Relaxed structures: P42/mnm MoO2(100) on P4/nmm PrOI(001)

9 cells of MoO2(100) on 7 of PrOI(001), with [013] along [120]; the film is strained by +1.9% and −3.3% in the plane and +0.5% along its normal. The learned potential PET-MAD placed the film on the substrate, for up to three pairs of terminations. DFT then relaxed up to 6 Å on each side of the interface, with the rest of the substrate held and the rest of the film rigid, and the same atoms of each slab alone.

The interface (28 I, 45 Mo, 118 O and 28 Pr atoms), relaxed in r2SCAN+rVV10:
219
Lattice="4.1046 8.2093 0 -12.3139 4.1046 0 0 0 44.8" pbc="T T F"
I -10.26 4.103 6.909
I -6.155 4.103 6.909
I -2.05 4.103 6.909
I -10.259 8.208 6.909
I -6.155 8.208 6.909
I -2.05 8.208 6.909
I 2.054 8.208 6.909
Pr -4.101 2.047 8.846
Pr 0.004 2.047 8.846
Pr -8.206 6.152 8.846
Pr -4.101 6.152 8.846
Pr 0.004 6.152 8.846
Pr -8.206 10.256 8.846
Pr -4.101 10.256 8.846
O -2.05 2.049 10.053
O -12.31 4.103 10.054
O -8.205 4.103 10.054
O -4.1 4.103 10.054
O 0.004 4.103 10.054
O -10.259 6.154 10.053
O -6.154 6.154 10.053
O -2.049 6.154 10.053
O 2.055 6.154 10.053
O -8.205 8.208 10.054
O -4.1 8.208 10.054
O 0.004 8.208 10.054
O -6.154 10.258 10.053
O -2.049 10.258 10.053
Pr -10.262 4.105 11.271
Pr -6.157 4.105 11.271
Pr -2.052 4.105 11.271
Pr 2.052 4.105 11.271
Pr -6.157 8.209 11.271
Pr -2.052 8.209 11.271
Pr 2.052 8.209 11.271
I -4.105 2.052 13.15
I 0 2.052 13.15
I -8.209 6.157 13.15
I -4.105 6.157 13.15
I 0 6.157 13.15
I -8.209 10.262 13.15
I -4.105 10.262 13.15
I -10.262 4.105 16.271
I -6.157 4.105 16.271
I -2.052 4.105 16.271
I 2.052 4.105 16.271
I -6.157 8.209 16.271
I -2.052 8.209 16.271
I 2.052 8.209 16.271
Pr -4.105 2.052 18.15
Pr 0 2.052 18.15
Pr -8.209 6.157 18.15
Pr -4.105 6.157 18.15
Pr 0 6.157 18.15
Pr -8.209 10.262 18.15
Pr -4.105 10.262 18.15
O 0 0.002 19.335
O -2.05 2.052 19.332
O -8.211 4.103 19.332
O -4.105 4.106 19.329
O -0.002 4.103 19.338
O -10.266 6.157 19.332
O -6.155 6.157 19.33
O -2.054 6.156 19.333
O 2.051 6.157 19.331
O -8.21 8.21 19.322
O -4.105 8.209 19.339
O -0.001 8.207 19.323
O -6.155 10.262 19.331
O -2.056 10.261 19.329
Pr -10.262 4.104 20.516
Pr -6.157 4.104 20.51
Pr -2.056 4.104 20.516
Pr 2.053 4.104 20.51
Pr -6.159 8.209 20.511
Pr -2.052 8.209 20.513
Pr 2.05 8.209 20.51
I -4.114 2.034 22.349
I -4.108 6.136 22.435
I -8.213 6.177 22.358
I -0.016 6.177 22.396
I -8.196 10.237 22.377
I -4.107 10.278 22.439
I -0.006 2.049 22.451
O -3.399 2.801 25.448
O -10.734 4.182 25.434
O -6.226 6.963 25.397
O -1.654 9.656 25.438
O -1.184 4.175 25.451
O -8.386 5.388 25.524
O 1.194 5.463 25.484
O 3.356 6.917 25.462
O -3.817 8.204 25.475
Mo -4.739 2.402 26.758
Mo -2.429 3.712 26.834
Mo -9.747 5.065 26.816
Mo -0.19 5.135 26.774
Mo 2.142 6.439 26.845
Mo -7.451 6.508 26.793
Mo -5.199 7.857 26.752
Mo -2.876 9.199 26.834
Mo -7.951 12.001 26.778
O -6.543 2.785 27.51
O -4.243 4.142 27.511
O -2.016 5.501 27.509
O -11.558 5.553 27.482
O -9.284 6.845 27.514
O 0.323 6.897 27.485
O 2.545 8.235 27.523
O -6.992 8.293 27.491
O -4.704 9.597 27.525
O -1.659 2.595 28.125
O -8.972 3.998 28.099
O 0.545 4.085 28.082
O -6.714 5.421 28.068
O -4.471 6.786 28.054
O -2.122 8.075 28.096
O -9.401 9.435 28.128
O 0.08 9.543 28.074
O -7.194 10.932 28.075
Mo -2.355 0.95 29.178
Mo 0.156 2.431 29.176
Mo -7.193 3.768 29.18
Mo -4.945 5.118 29.179
Mo -2.787 6.432 29.174
Mo -10.096 7.789 29.181
Mo -0.313 7.893 29.175
Mo -7.587 9.276 29.173
Mo -5.507 10.541 29.182
O -0.518 0.768 30.117
O -0.974 6.226 30.126
O -8.265 7.608 30.118
O -3.69 10.327 30.147
O -5.498 3.456 30.175
O -3.221 4.81 30.193
O -10.5 6.16 30.198
O 1.353 7.531 30.2
O -5.939 8.905 30.195
O -7.995 4.845 30.539
O -3.459 7.575 30.543
O -1.153 8.944 30.55
O -8.441 10.319 30.549
O -3.008 2.097 30.561
O -10.301 3.464 30.563
O -0.69 3.475 30.552
O 1.552 4.83 30.562
O -5.728 6.206 30.557
Mo -4.717 2.356 31.611
Mo -2.437 3.725 31.611
Mo -9.734 5.093 31.611
Mo -0.156 5.093 31.611
Mo -7.453 6.461 31.611
Mo 2.124 6.461 31.611
Mo -5.173 7.829 31.611
Mo -2.893 9.197 31.611
Mo -7.909 11.934 31.611
O -6.435 2.584 32.713
O -4.155 3.952 32.713
O -11.452 5.32 32.713
O -1.874 5.32 32.713
O -9.171 6.688 32.713
O 0.406 6.688 32.713
O -6.891 8.057 32.713
O 2.686 8.057 32.713
O -4.611 9.425 32.713
O -1.631 2.599 33.025
O -8.928 3.967 33.025
O 0.649 3.967 33.025
O -6.648 5.335 33.025
O -4.368 6.704 33.025
O -2.087 8.072 33.025
O -9.385 9.44 33.025
O 0.193 9.44 33.025
O -7.104 10.808 33.025
Mo -2.191 0.983 34.041
Mo 0.089 2.352 34.041
Mo -7.208 3.72 34.041
Mo -4.927 5.088 34.041
Mo -2.647 6.456 34.041
Mo -9.944 7.824 34.041
Mo -0.367 7.824 34.041
Mo -7.664 9.193 34.041
Mo -5.383 10.561 34.041
O -0.487 0.768 35.22
O -5.504 3.505 35.22
O -3.224 4.873 35.22
O -10.521 6.241 35.22
O -0.943 6.241 35.22
O -8.241 7.609 35.22
O 1.337 7.609 35.22
O -5.96 8.977 35.22
O -3.68 10.346 35.22
O -2.968 2.062 35.595
O -10.265 3.43 35.595
O -0.688 3.43 35.595
O -7.985 4.798 35.595
O 1.593 4.798 35.595
O -5.705 6.166 35.595
O -3.424 7.534 35.595
O -1.144 8.903 35.595
O -8.441 10.271 35.595
Mo -4.728 2.372 36.468
Mo -2.448 3.74 36.468
Mo -9.745 5.108 36.468
Mo -0.167 5.108 36.468
Mo -7.465 6.476 36.468
Mo 2.113 6.476 36.468
Mo -5.184 7.844 36.468
Mo -2.904 9.213 36.468
Mo -7.921 11.949 36.468
O -3.672 3.198 37.827
O -10.969 4.566 37.827
O -1.392 4.566 37.827
O -8.689 5.934 37.827
O 0.889 5.934 37.827
O -6.408 7.302 37.827
O 3.169 7.302 37.827
O -4.128 8.671 37.827
O -1.848 10.039 37.827

The strained slab of P42/mnm MoO2(100) alone (45 Mo and 90 O atoms), relaxed in r2SCAN+rVV10:
135
Lattice="4.1046 8.2093 0 -12.3139 4.1046 0 0 0 25.6" pbc="T T F"
O -10.776 4.207 6.643
O -6.247 6.957 6.622
O -3.44 2.807 6.656
O -1.21 4.174 6.668
O -8.455 5.481 6.696
O 1.111 5.548 6.67
O 3.36 6.887 6.675
O -3.869 8.245 6.679
O -1.685 9.664 6.656
Mo -4.773 2.411 7.972
Mo -2.462 3.717 8.042
Mo -9.778 5.096 8.017
Mo -0.224 5.154 7.989
Mo -7.49 6.517 8.011
Mo 2.103 6.454 8.044
Mo -5.232 7.871 7.968
Mo -2.912 9.206 8.049
Mo -7.976 12.006 7.989
O 0.73 1.459 8.697
O -6.577 2.788 8.729
O -4.275 4.155 8.718
O -2.047 5.504 8.73
O -9.318 6.866 8.736
O 0.288 6.913 8.704
O 2.517 8.24 8.732
O -7.026 8.298 8.709
O -4.736 9.612 8.739
O -1.689 2.602 9.332
O -9.008 4.013 9.294
O 0.519 4.094 9.286
O -6.742 5.418 9.275
O -4.504 6.797 9.268
O -2.151 8.08 9.312
O -9.441 9.451 9.332
O 0.05 9.556 9.286
O -7.221 10.941 9.283
Mo -2.386 0.962 10.392
Mo 0.125 2.444 10.386
Mo -7.245 3.771 10.392
Mo -4.969 5.135 10.388
Mo -2.827 6.44 10.389
Mo -10.127 7.806 10.393
Mo -0.344 7.906 10.388
Mo -7.624 9.288 10.386
Mo -5.531 10.559 10.392
O -0.551 0.782 11.33
O -1.008 6.241 11.339
O -8.297 7.623 11.334
O -5.536 3.471 11.383
O -3.253 4.819 11.409
O -10.534 6.176 11.412
O 1.321 7.544 11.414
O -5.973 8.921 11.408
O -3.722 10.334 11.367
O -8.031 4.857 11.749
O -3.041 2.109 11.773
O -10.333 3.479 11.773
O -0.723 3.49 11.761
O 1.518 4.845 11.774
O -5.76 6.219 11.765
O -3.493 7.587 11.757
O -1.186 8.958 11.761
O -8.475 10.333 11.758
Mo -4.75 2.37 12.823
Mo -2.47 3.738 12.823
Mo -9.767 5.106 12.823
Mo -0.19 5.106 12.823
Mo -7.487 6.474 12.823
Mo 2.091 6.474 12.823
Mo -5.206 7.843 12.823
Mo -2.926 9.211 12.823
Mo -7.943 11.947 12.823
O -6.468 2.597 13.925
O -4.188 3.965 13.925
O -11.485 5.334 13.925
O -1.908 5.334 13.925
O -9.205 6.702 13.925
O 0.373 6.702 13.925
O -6.925 8.07 13.925
O 2.653 8.07 13.925
O -4.644 9.438 13.925
O -1.665 2.612 14.237
O -8.962 3.981 14.237
O 0.615 3.981 14.237
O -6.682 5.349 14.237
O -4.401 6.717 14.237
O -2.121 8.085 14.237
O -9.418 9.454 14.237
O 0.159 9.454 14.237
O -7.138 10.822 14.237
Mo -2.224 0.997 15.253
Mo 0.056 2.365 15.253
Mo -7.241 3.733 15.253
Mo -4.961 5.101 15.253
Mo -2.68 6.47 15.253
Mo -9.978 7.838 15.253
Mo -0.4 7.838 15.253
Mo -7.697 9.206 15.253
Mo -5.417 10.574 15.253
O -0.521 0.782 16.432
O -5.538 3.518 16.432
O -3.257 4.886 16.432
O -10.554 6.254 16.432
O -0.977 6.254 16.432
O -8.274 7.623 16.432
O 1.303 7.623 16.432
O -5.994 8.991 16.432
O -3.713 10.359 16.432
O -3.002 2.075 16.807
O -10.299 3.443 16.807
O -0.721 3.443 16.807
O -8.018 4.811 16.807
O 1.559 4.811 16.807
O -5.738 6.18 16.807
O -3.458 7.548 16.807
O -1.177 8.916 16.807
O -8.475 10.284 16.807
Mo -4.762 2.385 17.68
Mo -2.481 3.753 17.68
Mo -9.778 5.121 17.68
Mo -0.201 5.121 17.68
Mo -7.498 6.49 17.68
Mo 2.079 6.49 17.68
Mo -5.218 7.858 17.68
Mo -2.937 9.226 17.68
Mo -7.954 11.962 17.68
O -3.705 3.211 19.039
O -11.003 4.579 19.039
O -1.425 4.579 19.039
O -8.722 5.947 19.039
O 0.855 5.948 19.039
O -6.442 7.316 19.039
O 3.136 7.316 19.039
O -4.162 8.684 19.039
O -1.881 10.052 19.039
